Relaxed surfaces of Ta3C (Immm)

Miller indices refer to the conventional cell with roughly a = 3.1 Å, b = 4.2 Å, c = 9.1 Å. A slab's termination, or an adsorbate's site, needn't be the most stable one. Unless it was free, the lattice is the bulk crystal's, which may come from another functional.

A (010) slab (7 C and 21 Ta atoms), relaxed in r2SCAN+rVV10 with the first 12 atoms held:
28
Lattice="3.0296 0 0 0 8.7416 0 0 0 28.569" pbc="T T F"
Ta 0 0 12.006
Ta 0 2.892 12.006
C 1.515 4.371 12.006
Ta 0 5.85 12.006
C 0 0 14.285
Ta 1.515 1.479 14.285
Ta 1.515 4.371 14.285
Ta 1.515 7.263 14.285
Ta 0 0 16.563
Ta 0 2.892 16.563
C 1.515 4.371 16.563
Ta 0 5.85 16.563
C 1.515 4.371 7.236
Ta 0 2.915 7.509
Ta 0 5.826 7.509
Ta 0 0 7.599
Ta 1.515 1.508 9.713
Ta 1.515 4.371 9.715
Ta 1.515 7.234 9.713
C 0 0 9.784
C 0 0 18.785
Ta 1.515 1.508 18.856
Ta 1.515 4.371 18.854
Ta 1.515 7.234 18.856
Ta 0 0 20.97
Ta 0 2.915 21.06
Ta 0 5.826 21.06
C 1.515 4.371 21.333

A (011) slab (8 C and 24 Ta atoms), relaxed in r2SCAN+rVV10 with the first 14 atoms held:
32
Lattice="3.0296 0 0 0 9.8578 0 0 0 31.0618" pbc="T T F"
Ta 1.515 4.471 12.827
Ta 0 9.399 12.827
C 0 3.159 13.511
C 1.515 8.088 13.511
Ta 1.515 1.847 14.194
Ta 0 6.776 14.194
Ta 0 4.212 15.531
Ta 1.515 9.141 15.531
Ta 0 1.648 16.867
Ta 1.515 6.577 16.867
C 1.515 0.336 17.551
C 0 5.265 17.551
Ta 1.515 3.953 18.235
Ta 0 8.882 18.235
Ta 0 0.108 7.736
Ta 1.515 2.395 8.775
Ta 0 7.353 8.866
C 1.515 5.956 9.286
C 0 1.161 9.561
Ta 0 4.712 10.092
Ta 1.515 9.597 10.2
Ta 0 2.146 11.492
Ta 1.515 7.03 11.482
Ta 1.515 1.349 19.57
Ta 0 6.322 19.579
Ta 0 3.756 20.862
Ta 1.515 8.64 20.97
C 1.515 2.334 21.501
C 0 7.397 21.775
Ta 1.515 6 22.196
Ta 0 1.1 22.287
Ta 1.515 3.387 23.326
